Relaxed structures from a DFT study of these cases:
- a 2-atom Sb cluster on Ti(0001)
- a single Sb adatom on Ti(0001)
- a 3-atom Sb cluster on Ti(0001)
- a 4-atom Sb cluster on Ti(0001)
- a 5-atom Sb cluster on Ti(0001)
- a 6-atom Sb cluster on Ti(0001)

They can include metastable forms and reference structures, such as a clean host or a free molecule. Learned potentials proposed many of the starting structures, and made any amorphous part.

A slab (SbTi64, net moment 14.9 μB), relaxed in PBEsol with the first 32 atoms held:
65
Lattice="11.6044 0 0 5.8022 10.0497 0 0 0 25.1666" pbc="T T F"
Ti 0 0 1.982
Ti 2.901 0 1.982
Ti 5.802 0 1.982
Ti 8.703 0 1.982
Ti 1.45 2.512 1.982
Ti 4.352 2.512 1.982
Ti 7.253 2.512 1.982
Ti 10.154 2.512 1.982
Ti 2.901 5.025 1.982
Ti 5.802 5.025 1.982
Ti 8.703 5.025 1.982
Ti 11.604 5.025 1.982
Ti 4.352 7.537 1.982
Ti 7.253 7.537 1.982
Ti 10.154 7.537 1.982
Ti 13.055 7.537 1.982
Ti 2.901 1.675 4.273
Ti 5.802 1.675 4.273
Ti 8.703 1.675 4.273
Ti 11.604 1.675 4.273
Ti 4.352 4.187 4.273
Ti 7.253 4.187 4.273
Ti 10.154 4.187 4.273
Ti 13.055 4.187 4.273
Ti 5.802 6.7 4.273
Ti 8.703 6.7 4.273
Ti 11.604 6.7 4.273
Ti 14.506 6.7 4.273
Ti 7.253 9.212 4.273
Ti 10.154 9.212 4.273
Ti 13.055 9.212 4.273
Ti 15.956 9.212 4.273
Ti 2.949 0.037 6.621
Ti 11.502 0.004 6.647
Ti 1.46 2.361 6.588
Ti 7.297 2.538 6.625
Ti 11.604 5.006 6.602
Ti 2.952 5.066 6.624
Ti 7.203 7.444 6.645
Ti 10.011 7.628 6.577
Ti 13.132 7.57 6.616
Ti 8.652 0.033 6.661
Ti 4.269 2.545 6.697
Ti 10.207 2.589 6.729
Ti 5.809 4.973 6.659
Ti 8.814 5.05 6.733
Ti 15.941 7.515 6.686
Ti 11.599 9.95 6.702
Ti 13.119 4.024 8.637
Ti 11.484 6.84 8.596
Ti 5.848 1.696 8.725
Ti 7.233 9.199 8.689
Ti 8.714 1.696 8.795
Ti 7.289 4.185 8.787
Ti 5.757 6.662 8.816
Ti 15.894 9.18 8.805
Ti 2.905 1.609 8.874
Ti 11.645 1.636 8.85
Ti 4.345 4.212 8.867
Ti 14.397 6.638 8.898
Ti 8.688 6.767 8.862
Ti 10.087 9.249 8.867
Ti 13.074 9.172 8.886
Ti 10.336 4.291 8.982
Sb 12.437 5.555 10.782

A slab (SbTi64, net moment 14.8 μB), relaxed in PBEsol with the first 32 atoms held:
65
Lattice="11.6044 0 0 5.8022 10.0497 0 0 0 25.1666" pbc="T T F"
Ti 0 0 1.982
Ti 2.901 0 1.982
Ti 5.802 0 1.982
Ti 8.703 0 1.982
Ti 1.45 2.512 1.982
Ti 4.352 2.512 1.982
Ti 7.253 2.512 1.982
Ti 10.154 2.512 1.982
Ti 2.901 5.025 1.982
Ti 5.802 5.025 1.982
Ti 8.703 5.025 1.982
Ti 11.604 5.025 1.982
Ti 4.352 7.537 1.982
Ti 7.253 7.537 1.982
Ti 10.154 7.537 1.982
Ti 13.055 7.537 1.982
Ti 2.901 1.675 4.273
Ti 5.802 1.675 4.273
Ti 8.703 1.675 4.273
Ti 11.604 1.675 4.273
Ti 4.352 4.187 4.273
Ti 7.253 4.187 4.273
Ti 10.154 4.187 4.273
Ti 13.055 4.187 4.273
Ti 5.802 6.7 4.273
Ti 8.703 6.7 4.273
Ti 11.604 6.7 4.273
Ti 14.506 6.7 4.273
Ti 7.253 9.212 4.273
Ti 10.154 9.212 4.273
Ti 13.055 9.212 4.273
Ti 15.956 9.212 4.273
Ti 8.746 0.039 6.628
Ti 1.396 2.417 6.645
Ti 7.333 2.55 6.613
Ti 4.203 2.604 6.576
Ti 11.502 5.028 6.648
Ti 2.943 5.069 6.619
Ti 13.068 7.39 6.594
Ti 7.297 7.563 6.626
Ti 11.608 10.022 6.6
Ti 3.017 0.03 6.735
Ti 10.143 2.478 6.686
Ti 5.801 4.922 6.702
Ti 8.647 5.06 6.659
Ti 10.199 7.61 6.727
Ti 15.873 7.562 6.697
Ti 5.811 10.002 6.658
Ti 5.679 1.816 8.584
Ti 13.117 9.053 8.648
Ti 13.036 4.174 8.689
Ti 5.851 6.719 8.727
Ti 11.563 1.636 8.823
Ti 10.086 4.149 8.798
Ti 8.715 6.713 8.798
Ti 11.646 6.661 8.846
Ti 7.291 9.211 8.784
Ti 8.594 1.614 8.896
Ti 2.881 1.75 8.866
Ti 7.276 4.141 8.893
Ti 4.28 4.232 8.858
Ti 14.51 6.636 8.884
Ti 15.957 9.233 8.857
Ti 10.338 9.316 8.978
Sb 6.627 0.552 10.781

A slab (SbTi64, net moment 2.5 μB), relaxed in r2SCAN+rVV10 with the first 32 atoms held:
65
Lattice="11.712 0 0 5.856 10.1429 0 0 0 25.4" pbc="T T F"
Ti 0 0 2
Ti 2.928 0 2
Ti 5.856 0 2
Ti 8.784 0 2
Ti 1.464 2.535 2
Ti 4.392 2.535 2
Ti 7.32 2.535 2
Ti 10.248 2.535 2
Ti 2.928 5.072 2
Ti 5.856 5.072 2
Ti 8.784 5.072 2
Ti 11.712 5.072 2
Ti 4.392 7.607 2
Ti 7.32 7.607 2
Ti 10.248 7.607 2
Ti 13.176 7.607 2
Ti 2.928 1.691 4.313
Ti 5.856 1.691 4.313
Ti 8.784 1.691 4.313
Ti 11.712 1.691 4.313
Ti 4.392 4.226 4.313
Ti 7.32 4.226 4.313
Ti 10.248 4.226 4.313
Ti 13.176 4.226 4.313
Ti 5.856 6.762 4.313
Ti 8.784 6.762 4.313
Ti 11.712 6.762 4.313
Ti 14.64 6.762 4.313
Ti 7.32 9.297 4.313
Ti 10.248 9.297 4.313
Ti 13.176 9.297 4.313
Ti 16.104 9.297 4.313
Ti 1.483 2.468 6.718
Ti 2.954 5.105 6.746
Ti 11.708 5.065 6.713
Ti 13.222 7.618 6.746
Ti 10.197 7.657 6.715
Ti 8.784 0.045 6.778
Ti 4.359 2.533 6.79
Ti 7.316 2.534 6.77
Ti 10.276 2.607 6.828
Ti 5.893 5.051 6.776
Ti 8.864 5.065 6.827
Ti 7.283 7.574 6.77
Ti 16.068 7.583 6.823
Ti 8.769 10.136 6.771
Ti 11.695 10.114 6.785
Ti 17.523 10.126 6.766
Ti 11.638 6.845 8.849
Ti 13.212 4.118 8.857
Ti 7.278 9.275 8.942
Ti 2.931 1.655 8.992
Ti 5.869 1.694 8.962
Ti 8.814 1.737 8.978
Ti 11.733 1.66 8.961
Ti 4.405 4.227 8.963
Ti 7.377 4.233 8.973
Ti 5.809 6.721 8.99
Ti 8.773 6.797 8.966
Ti 10.219 9.321 8.983
Ti 13.18 9.311 8.966
Ti 16.046 9.276 8.987
Ti 10.408 4.319 9.149
Ti 14.512 6.687 9.092
Sb 12.484 5.522 11.065

A slab (SbTi64, net moment 3.9 μB), relaxed in RPBE with the first 32 atoms held:
65
Lattice="11.8676 0 0 5.9338 10.2777 0 0 0 25.7376" pbc="T T F"
Ti 0 0 2.027
Ti 2.967 0 2.027
Ti 5.934 0 2.027
Ti 8.9 0 2.027
Ti 1.483 2.569 2.027
Ti 4.451 2.569 2.027
Ti 7.418 2.569 2.027
Ti 10.384 2.569 2.027
Ti 2.967 5.139 2.027
Ti 5.934 5.139 2.027
Ti 8.9 5.139 2.027
Ti 11.867 5.139 2.027
Ti 4.451 7.708 2.027
Ti 7.418 7.708 2.027
Ti 10.384 7.708 2.027
Ti 13.351 7.708 2.027
Ti 2.967 1.713 4.37
Ti 5.934 1.713 4.37
Ti 8.9 1.713 4.37
Ti 11.867 1.713 4.37
Ti 4.451 4.282 4.37
Ti 7.418 4.282 4.37
Ti 10.384 4.282 4.37
Ti 13.351 4.282 4.37
Ti 5.934 6.852 4.37
Ti 8.9 6.852 4.37
Ti 11.867 6.852 4.37
Ti 14.835 6.852 4.37
Ti 7.418 9.421 4.37
Ti 10.384 9.421 4.37
Ti 13.351 9.421 4.37
Ti 16.318 9.421 4.37
Ti 2.98 0.008 6.817
Ti 8.895 0.034 6.831
Ti 1.503 2.487 6.756
Ti 4.408 2.588 6.833
Ti 7.432 2.578 6.813
Ti 5.961 5.117 6.83
Ti 11.848 5.126 6.76
Ti 3.007 5.187 6.795
Ti 7.392 7.676 6.822
Ti 13.415 7.723 6.795
Ti 10.322 7.767 6.755
Ti 11.864 10.233 6.832
Ti 17.762 10.271 6.822
Ti 10.421 2.64 6.873
Ti 8.982 5.138 6.873
Ti 16.283 7.686 6.859
Ti 13.39 4.187 8.9
Ti 11.803 6.934 8.899
Ti 2.97 1.689 9.042
Ti 5.948 1.722 8.988
Ti 8.919 1.749 9.024
Ti 11.897 1.699 9.038
Ti 4.453 4.292 9.039
Ti 7.458 4.282 9.023
Ti 5.902 6.83 9.032
Ti 8.904 6.887 9.04
Ti 7.396 9.409 8.996
Ti 10.363 9.438 9.04
Ti 13.359 9.419 9.041
Ti 16.28 9.404 9.032
Ti 14.727 6.791 9.139
Ti 10.528 4.364 9.185
Sb 12.621 5.575 11.147

A slab (Sb2Ti64, net moment 14.4 μB), relaxed in PBEsol with the first 32 atoms held:
66
Lattice="11.6044 0 0 5.8022 10.0497 0 0 0 25.1666" pbc="T T F"
Ti 0 0 1.982
Ti 2.901 0 1.982
Ti 5.802 0 1.982
Ti 8.703 0 1.982
Ti 1.45 2.512 1.982
Ti 4.352 2.512 1.982
Ti 7.253 2.512 1.982
Ti 10.154 2.512 1.982
Ti 2.901 5.025 1.982
Ti 5.802 5.025 1.982
Ti 8.703 5.025 1.982
Ti 11.604 5.025 1.982
Ti 4.352 7.537 1.982
Ti 7.253 7.537 1.982
Ti 10.154 7.537 1.982
Ti 13.055 7.537 1.982
Ti 2.901 1.675 4.273
Ti 5.802 1.675 4.273
Ti 8.703 1.675 4.273
Ti 11.604 1.675 4.273
Ti 4.352 4.187 4.273
Ti 7.253 4.187 4.273
Ti 10.154 4.187 4.273
Ti 13.055 4.187 4.273
Ti 5.802 6.7 4.273
Ti 8.703 6.7 4.273
Ti 11.604 6.7 4.273
Ti 14.506 6.7 4.273
Ti 7.253 9.212 4.273
Ti 10.154 9.212 4.273
Ti 13.055 9.212 4.273
Ti 15.956 9.212 4.273
Ti 2.802 0.012 6.618
Ti 5.786 0.09 6.556
Ti 8.867 0.054 6.572
Ti 1.484 2.564 6.642
Ti 8.675 4.88 6.572
Ti 2.945 5.048 6.645
Ti 13.039 7.381 6.635
Ti 7.202 7.618 6.622
Ti 10.251 7.601 6.614
Ti 7.209 2.438 6.673
Ti 10.202 2.588 6.65
Ti 5.856 5.046 6.668
Ti 15.843 7.552 6.718
Ti 5.845 10.01 6.664
Ti 4.403 2.45 6.769
Ti 11.459 5.122 6.751
Ti 13.153 9.2 8.542
Ti 8.678 6.563 8.583
Ti 13.014 4.268 8.746
Ti 10.148 9.357 8.712
Ti 2.837 1.649 8.843
Ti 8.741 1.654 8.794
Ti 11.613 1.661 8.756
Ti 7.214 4.108 8.81
Ti 4.337 4.228 8.797
Ti 5.798 6.708 8.818
Ti 10.071 4.2 8.91
Ti 14.393 6.676 8.914
Ti 7.294 9.156 8.945
Ti 16.012 9.225 8.851
Ti 5.901 1.539 9
Ti 11.456 6.869 9.051
Sb 9.146 7.881 10.896
Sb 11.921 9.272 10.929

A slab (Sb2Ti64, net moment 15 μB), relaxed in PBEsol with the first 32 atoms held:
66
Lattice="11.6044 0 0 5.8022 10.0497 0 0 0 25.1666" pbc="T T F"
Ti 0 0 1.982
Ti 2.901 0 1.982
Ti 5.802 0 1.982
Ti 8.703 0 1.982
Ti 1.45 2.512 1.982
Ti 4.352 2.512 1.982
Ti 7.253 2.512 1.982
Ti 10.154 2.512 1.982
Ti 2.901 5.025 1.982
Ti 5.802 5.025 1.982
Ti 8.703 5.025 1.982
Ti 11.604 5.025 1.982
Ti 4.352 7.537 1.982
Ti 7.253 7.537 1.982
Ti 10.154 7.537 1.982
Ti 13.055 7.537 1.982
Ti 2.901 1.675 4.273
Ti 5.802 1.675 4.273
Ti 8.703 1.675 4.273
Ti 11.604 1.675 4.273
Ti 4.352 4.187 4.273
Ti 7.253 4.187 4.273
Ti 10.154 4.187 4.273
Ti 13.055 4.187 4.273
Ti 5.802 6.7 4.273
Ti 8.703 6.7 4.273
Ti 11.604 6.7 4.273
Ti 14.506 6.7 4.273
Ti 7.253 9.212 4.273
Ti 10.154 9.212 4.273
Ti 13.055 9.212 4.273
Ti 15.956 9.212 4.273
Ti 11.56 0.026 6.645
Ti 4.368 2.368 6.613
Ti 11.59 4.889 6.585
Ti 5.935 5.085 6.613
Ti 14.395 5.089 6.578
Ti 9.986 7.633 6.559
Ti 13.165 7.616 6.588
Ti 2.863 0.079 6.665
Ti 1.582 2.53 6.676
Ti 7.216 2.532 6.652
Ti 10.124 2.568 6.709
Ti 8.834 5.037 6.715
Ti 4.403 7.418 6.676
Ti 7.165 7.533 6.663
Ti 11.658 9.929 6.719
Ti 14.441 10.047 6.711
Ti 11.525 6.742 8.492
Ti 4.392 4.162 8.575
Ti 5.864 1.621 8.809
Ti 8.701 1.673 8.807
Ti 11.659 1.712 8.762
Ti 7.327 4.159 8.807
Ti 8.665 6.739 8.816
Ti 15.95 9.148 8.762
Ti 7.246 9.215 8.775
Ti 10.101 9.22 8.818
Ti 2.973 1.726 8.949
Ti 13.095 4.23 8.866
Ti 5.795 6.612 8.949
Ti 14.493 6.642 8.868
Ti 10.286 4.264 8.997
Ti 13.052 9.052 9.004
Sb 12.43 6.234 10.945
Sb 3.454 4.691 11.011

A slab (Sb2Ti64, net moment 14.9 μB), relaxed in PBEsol with the first 32 atoms held:
66
Lattice="11.6044 0 0 5.8022 10.0497 0 0 0 25.1666" pbc="T T F"
Ti 0 0 1.982
Ti 2.901 0 1.982
Ti 5.802 0 1.982
Ti 8.703 0 1.982
Ti 1.45 2.512 1.982
Ti 4.352 2.512 1.982
Ti 7.253 2.512 1.982
Ti 10.154 2.512 1.982
Ti 2.901 5.025 1.982
Ti 5.802 5.025 1.982
Ti 8.703 5.025 1.982
Ti 11.604 5.025 1.982
Ti 4.352 7.537 1.982
Ti 7.253 7.537 1.982
Ti 10.154 7.537 1.982
Ti 13.055 7.537 1.982
Ti 2.901 1.675 4.273
Ti 5.802 1.675 4.273
Ti 8.703 1.675 4.273
Ti 11.604 1.675 4.273
Ti 4.352 4.187 4.273
Ti 7.253 4.187 4.273
Ti 10.154 4.187 4.273
Ti 13.055 4.187 4.273
Ti 5.802 6.7 4.273
Ti 8.703 6.7 4.273
Ti 11.604 6.7 4.273
Ti 14.506 6.7 4.273
Ti 7.253 9.212 4.273
Ti 10.154 9.212 4.273
Ti 13.055 9.212 4.273
Ti 15.956 9.212 4.273
Ti 0.174 0.101 6.547
Ti 8.53 0.101 6.547
Ti 4.352 7.335 6.546
Ti 8.696 5.02 6.647
Ti 11.612 5.021 6.647
Ti 10.155 7.547 6.646
Ti 10.154 2.386 6.708
Ti 4.352 2.512 6.672
Ti 7.301 2.588 6.668
Ti 13.005 2.588 6.667
Ti 5.893 5.031 6.667
Ti 14.415 5.03 6.668
Ti 7.142 7.601 6.707
Ti 13.165 7.601 6.707
Ti 8.744 9.969 6.667
Ti 11.564 9.97 6.668
Ti 15.956 9.21 8.313
Ti 2.838 1.639 8.753
Ti 5.864 1.64 8.754
Ti 10.155 4.163 8.755
Ti 4.352 4.259 8.752
Ti 8.682 6.713 8.753
Ti 11.627 6.713 8.754
Ti 8.689 1.608 8.913
Ti 11.619 1.609 8.914
Ti 7.276 4.201 8.863
Ti 13.032 4.201 8.863
Ti 5.737 6.721 8.912
Ti 14.571 6.721 8.912
Ti 10.153 9.186 8.863
Ti 7.202 9.258 8.914
Ti 13.107 9.258 8.912
Sb 15.958 9.239 10.862
Sb 15.964 9.304 13.452

A slab (Sb2Ti64, net moment 3.7 μB), relaxed in r2SCAN+rVV10 with the first 32 atoms held:
66
Lattice="11.712 0 0 5.856 10.1429 0 0 0 25.4" pbc="T T F"
Ti 0 0 2
Ti 2.928 0 2
Ti 5.856 0 2
Ti 8.784 0 2
Ti 1.464 2.535 2
Ti 4.392 2.535 2
Ti 7.32 2.535 2
Ti 10.248 2.535 2
Ti 2.928 5.072 2
Ti 5.856 5.072 2
Ti 8.784 5.072 2
Ti 11.712 5.072 2
Ti 4.392 7.607 2
Ti 7.32 7.607 2
Ti 10.248 7.607 2
Ti 13.176 7.607 2
Ti 2.928 1.691 4.313
Ti 5.856 1.691 4.313
Ti 8.784 1.691 4.313
Ti 11.712 1.691 4.313
Ti 4.392 4.226 4.313
Ti 7.32 4.226 4.313
Ti 10.248 4.226 4.313
Ti 13.176 4.226 4.313
Ti 5.856 6.762 4.313
Ti 8.784 6.762 4.313
Ti 11.712 6.762 4.313
Ti 14.64 6.762 4.313
Ti 7.32 9.297 4.313
Ti 10.248 9.297 4.313
Ti 13.176 9.297 4.313
Ti 16.104 9.297 4.313
Ti 8.909 0.047 6.674
Ti 5.744 0.076 6.671
Ti 8.769 4.938 6.677
Ti 13.188 7.441 6.712
Ti 7.21 7.686 6.689
Ti 10.408 7.701 6.693
Ti 8.754 10.038 6.75
Ti 0.067 0.024 6.81
Ti 7.292 2.421 6.806
Ti 4.464 2.536 6.794
Ti 10.256 2.569 6.794
Ti 13.154 2.574 6.752
Ti 2.969 5.066 6.775
Ti 5.907 5.107 6.779
Ti 11.586 5.165 6.845
Ti 16.036 7.599 6.81
Ti 8.774 6.72 8.637
Ti 13.209 9.296 8.635
Ti 2.913 1.669 8.872
Ti 7.299 4.151 8.949
Ti 13.132 4.314 8.936
Ti 8.787 1.639 9.004
Ti 11.705 1.718 8.98
Ti 4.419 4.235 8.965
Ti 10.185 4.261 9.044
Ti 5.892 6.773 9.002
Ti 14.59 6.777 9.034
Ti 16.14 9.284 8.965
Ti 10.247 9.359 9.035
Ti 5.89 1.57 9.14
Ti 7.371 9.245 9.102
Ti 11.592 6.947 9.198
Sb 9.052 7.714 11.075
Sb 12.242 9.495 11.094

A slab (Sb2Ti64, net moment 5.9 μB), relaxed in RPBE with the first 32 atoms held:
66
Lattice="11.8676 0 0 5.9338 10.2777 0 0 0 25.7376" pbc="T T F"
Ti 0 0 2.027
Ti 2.967 0 2.027
Ti 5.934 0 2.027
Ti 8.9 0 2.027
Ti 1.483 2.569 2.027
Ti 4.451 2.569 2.027
Ti 7.418 2.569 2.027
Ti 10.384 2.569 2.027
Ti 2.967 5.139 2.027
Ti 5.934 5.139 2.027
Ti 8.9 5.139 2.027
Ti 11.867 5.139 2.027
Ti 4.451 7.708 2.027
Ti 7.418 7.708 2.027
Ti 10.384 7.708 2.027
Ti 13.351 7.708 2.027
Ti 2.967 1.713 4.37
Ti 5.934 1.713 4.37
Ti 8.9 1.713 4.37
Ti 11.867 1.713 4.37
Ti 4.451 4.282 4.37
Ti 7.418 4.282 4.37
Ti 10.384 4.282 4.37
Ti 13.351 4.282 4.37
Ti 5.934 6.852 4.37
Ti 8.9 6.852 4.37
Ti 11.867 6.852 4.37
Ti 14.835 6.852 4.37
Ti 7.418 9.421 4.37
Ti 10.384 9.421 4.37
Ti 13.351 9.421 4.37
Ti 16.318 9.421 4.37
Ti 9.021 0.045 6.746
Ti 5.896 0.078 6.721
Ti 10.403 2.607 6.828
Ti 13.359 2.608 6.824
Ti 8.88 5.024 6.751
Ti 3.002 5.147 6.824
Ti 5.972 5.159 6.822
Ti 13.344 7.58 6.815
Ti 10.505 7.749 6.767
Ti 7.356 7.782 6.782
Ti 8.827 10.241 6.791
Ti 4.497 2.526 6.877
Ti 7.385 2.494 6.852
Ti 11.774 5.226 6.901
Ti 16.247 7.712 6.851
Ti 5.988 10.265 6.85
Ti 8.889 6.79 8.813
Ti 13.397 9.44 8.802
Ti 2.94 1.675 9.016
Ti 8.92 1.684 9.04
Ti 11.873 1.717 9.012
Ti 7.387 4.23 9.015
Ti 4.463 4.285 9.014
Ti 13.327 4.355 9.002
Ti 5.94 6.847 9.031
Ti 16.352 9.423 9.028
Ti 10.387 9.495 8.965
Ti 10.332 4.305 9.086
Ti 14.786 6.846 9.087
Ti 5.981 1.591 9.181
Ti 7.468 9.358 9.164
Ti 11.752 7.011 9.267
Sb 9.399 7.982 11.216
Sb 12.158 9.583 11.233

A slab (Sb2Ti64, net moment 3.3 μB), relaxed in r2SCAN+rVV10 with the first 32 atoms held:
66
Lattice="11.712 0 0 5.856 10.1429 0 0 0 25.4" pbc="T T F"
Ti 0 0 2
Ti 2.928 0 2
Ti 5.856 0 2
Ti 8.784 0 2
Ti 1.464 2.535 2
Ti 4.392 2.535 2
Ti 7.32 2.535 2
Ti 10.248 2.535 2
Ti 2.928 5.072 2
Ti 5.856 5.072 2
Ti 8.784 5.072 2
Ti 11.712 5.072 2
Ti 4.392 7.607 2
Ti 7.32 7.607 2
Ti 10.248 7.607 2
Ti 13.176 7.607 2
Ti 2.928 1.691 4.313
Ti 5.856 1.691 4.313
Ti 8.784 1.691 4.313
Ti 11.712 1.691 4.313
Ti 4.392 4.226 4.313
Ti 7.32 4.226 4.313
Ti 10.248 4.226 4.313
Ti 13.176 4.226 4.313
Ti 5.856 6.762 4.313
Ti 8.784 6.762 4.313
Ti 11.712 6.762 4.313
Ti 14.64 6.762 4.313
Ti 7.32 9.297 4.313
Ti 10.248 9.297 4.313
Ti 13.176 9.297 4.313
Ti 16.104 9.297 4.313
Ti 0.191 0.12 6.648
Ti 8.616 0.08 6.655
Ti 4.513 2.618 6.675
Ti 13.021 2.654 6.692
Ti 8.798 5.053 6.748
Ti 4.396 7.423 6.657
Ti 8.78 9.976 6.676
Ti 5.724 0.006 6.838
Ti 10.245 2.355 6.827
Ti 7.38 2.542 6.801
Ti 2.884 4.996 6.83
Ti 5.929 5.106 6.8
Ti 11.75 5.111 6.776
Ti 7.173 7.657 6.78
Ti 10.275 7.66 6.791
Ti 13.25 7.652 6.78
Ti 16.085 9.294 8.502
Ti 2.933 1.717 8.603
Ti 10.293 4.143 8.914
Ti 8.727 6.774 8.885
Ti 5.86 1.708 9.001
Ti 7.35 4.208 8.988
Ti 4.42 4.261 8.973
Ti 11.728 6.796 8.957
Ti 14.636 6.789 9.023
Ti 13.13 9.303 8.994
Ti 8.814 1.585 9.095
Ti 13.17 4.148 9.069
Ti 5.783 6.814 9.102
Ti 7.267 9.275 9.096
Ti 11.788 1.523 9.166
Ti 10.102 9.39 9.158
Sb 16.564 9.219 11.042
Sb 2.522 0.882 11.073

A slab (Sb2Ti64, net moment 4.3 μB), relaxed in RPBE with the first 32 atoms held:
66
Lattice="11.8676 0 0 5.9338 10.2777 0 0 0 25.7376" pbc="T T F"
Ti 0 0 2.027
Ti 2.967 0 2.027
Ti 5.934 0 2.027
Ti 8.9 0 2.027
Ti 1.483 2.569 2.027
Ti 4.451 2.569 2.027
Ti 7.418 2.569 2.027
Ti 10.384 2.569 2.027
Ti 2.967 5.139 2.027
Ti 5.934 5.139 2.027
Ti 8.9 5.139 2.027
Ti 11.867 5.139 2.027
Ti 4.451 7.708 2.027
Ti 7.418 7.708 2.027
Ti 10.384 7.708 2.027
Ti 13.351 7.708 2.027
Ti 2.967 1.713 4.37
Ti 5.934 1.713 4.37
Ti 8.9 1.713 4.37
Ti 11.867 1.713 4.37
Ti 4.451 4.282 4.37
Ti 7.418 4.282 4.37
Ti 10.384 4.282 4.37
Ti 13.351 4.282 4.37
Ti 5.934 6.852 4.37
Ti 8.9 6.852 4.37
Ti 11.867 6.852 4.37
Ti 14.835 6.852 4.37
Ti 7.418 9.421 4.37
Ti 10.384 9.421 4.37
Ti 13.351 9.421 4.37
Ti 16.318 9.421 4.37
Ti 0.146 0.084 6.728
Ti 8.754 0.084 6.728
Ti 4.45 7.537 6.726
Ti 10.384 2.464 6.845
Ti 4.45 2.57 6.826
Ti 7.455 2.617 6.838
Ti 13.313 2.617 6.838
Ti 5.994 5.146 6.837
Ti 8.885 5.13 6.82
Ti 11.883 5.13 6.82
Ti 14.775 5.146 6.837
Ti 10.384 7.727 6.82
Ti 7.326 7.761 6.844
Ti 13.442 7.761 6.844
Ti 8.924 10.222 6.838
Ti 11.845 10.222 6.838
Ti 16.318 9.418 8.629
Ti 2.943 1.7 8.996
Ti 5.958 1.7 8.996
Ti 4.45 4.31 8.996
Ti 10.384 4.251 8.99
Ti 8.873 6.869 8.99
Ti 11.895 6.869 8.99
Ti 8.913 1.669 9.109
Ti 11.855 1.669 9.11
Ti 7.425 4.287 9.065
Ti 13.344 4.287 9.065
Ti 5.903 6.882 9.105
Ti 14.866 6.882 9.104
Ti 7.373 9.434 9.107
Ti 10.384 9.413 9.065
Ti 13.395 9.433 9.107
Sb 16.326 9.508 11.212
Sb 16.339 9.641 13.867

A slab (Sb3Ti64, net moment 12.6 μB), relaxed in PBEsol with the first 32 atoms held:
67
Lattice="11.6044 0 0 5.8022 10.0497 0 0 0 25.1666" pbc="T T F"
Ti 0 0 1.982
Ti 2.901 0 1.982
Ti 5.802 0 1.982
Ti 8.703 0 1.982
Ti 1.45 2.512 1.982
Ti 4.352 2.512 1.982
Ti 7.253 2.512 1.982
Ti 10.154 2.512 1.982
Ti 2.901 5.025 1.982
Ti 5.802 5.025 1.982
Ti 8.703 5.025 1.982
Ti 11.604 5.025 1.982
Ti 4.352 7.537 1.982
Ti 7.253 7.537 1.982
Ti 10.154 7.537 1.982
Ti 13.055 7.537 1.982
Ti 2.901 1.675 4.273
Ti 5.802 1.675 4.273
Ti 8.703 1.675 4.273
Ti 11.604 1.675 4.273
Ti 4.352 4.187 4.273
Ti 7.253 4.187 4.273
Ti 10.154 4.187 4.273
Ti 13.055 4.187 4.273
Ti 5.802 6.7 4.273
Ti 8.703 6.7 4.273
Ti 11.604 6.7 4.273
Ti 14.506 6.7 4.273
Ti 7.253 9.212 4.273
Ti 10.154 9.212 4.273
Ti 13.055 9.212 4.273
Ti 15.956 9.212 4.273
Ti 11.451 0.047 6.575
Ti 3.019 0.114 6.581
Ti 7.37 2.626 6.575
Ti 11.645 4.871 6.575
Ti 10 7.584 6.58
Ti 11.644 9.894 6.581
Ti 8.56 0.079 6.725
Ti 1.457 2.352 6.726
Ti 10.156 2.516 6.672
Ti 4.194 2.598 6.654
Ti 5.751 4.968 6.707
Ti 8.844 5.114 6.726
Ti 14.484 5.102 6.708
Ti 7.264 7.36 6.652
Ti 4.429 7.524 6.707
Ti 13.209 7.636 6.654
Ti 5.844 1.709 8.525
Ti 11.615 6.649 8.524
Ti 7.203 9.232 8.524
Ti 13.106 4.089 8.79
Ti 7.317 4.283 8.789
Ti 10.154 9.214 8.777
Ti 15.844 9.223 8.789
Ti 11.583 1.609 8.874
Ti 8.658 1.731 8.872
Ti 4.327 4.151 8.897
Ti 10.225 4.203 8.874
Ti 5.848 6.697 8.894
Ti 14.487 6.742 8.897
Ti 2.949 1.536 9.081
Ti 8.803 6.814 9.084
Ti 12.909 9.245 9.086
Sb 5.279 0.808 10.982
Sb 11.113 7.582 10.981
Sb 8.264 9.207 10.981

A slab (Sb3Ti64, net moment 6.1 μB), relaxed in r2SCAN+rVV10 with the first 32 atoms held:
67
Lattice="11.712 0 0 5.856 10.1429 0 0 0 25.4" pbc="T T F"
Ti 0 0 2
Ti 2.928 0 2
Ti 5.856 0 2
Ti 8.784 0 2
Ti 1.464 2.535 2
Ti 4.392 2.535 2
Ti 7.32 2.535 2
Ti 10.248 2.535 2
Ti 2.928 5.072 2
Ti 5.856 5.072 2
Ti 8.784 5.072 2
Ti 11.712 5.072 2
Ti 4.392 7.607 2
Ti 7.32 7.607 2
Ti 10.248 7.607 2
Ti 13.176 7.607 2
Ti 2.928 1.691 4.313
Ti 5.856 1.691 4.313
Ti 8.784 1.691 4.313
Ti 11.712 1.691 4.313
Ti 4.392 4.226 4.313
Ti 7.32 4.226 4.313
Ti 10.248 4.226 4.313
Ti 13.176 4.226 4.313
Ti 5.856 6.762 4.313
Ti 8.784 6.762 4.313
Ti 11.712 6.762 4.313
Ti 14.64 6.762 4.313
Ti 7.32 9.297 4.313
Ti 10.248 9.297 4.313
Ti 13.176 9.297 4.313
Ti 16.104 9.297 4.313
Ti 3.119 0.13 6.661
Ti 11.565 0.057 6.663
Ti 4.237 2.641 6.68
Ti 7.443 2.634 6.663
Ti 11.735 4.916 6.663
Ti 7.305 7.421 6.68
Ti 10.039 7.708 6.661
Ti 13.344 7.688 6.68
Ti 11.728 9.912 6.661
Ti 8.638 0.073 6.847
Ti 1.473 2.373 6.847
Ti 10.247 2.535 6.832
Ti 5.816 5.013 6.818
Ti 14.608 5.135 6.819
Ti 8.919 5.161 6.847
Ti 4.462 7.602 6.819
Ti 5.864 1.677 8.542
Ti 11.696 6.762 8.543
Ti 7.327 9.312 8.543
Ti 4.391 4.164 9.044
Ti 13.209 4.154 8.969
Ti 7.364 4.291 8.969
Ti 5.911 6.793 9.044
Ti 14.586 6.794 9.044
Ti 16.024 9.305 8.968
Ti 11.711 1.609 9.062
Ti 8.712 1.732 9.062
Ti 10.318 4.266 9.062
Ti 10.248 9.298 9.12
Ti 3.001 1.548 9.192
Ti 8.871 6.898 9.192
Ti 13.014 9.306 9.193
Sb 5.536 1.186 11.072
Sb 11.429 7.293 11.073
Sb 7.919 9.278 11.072
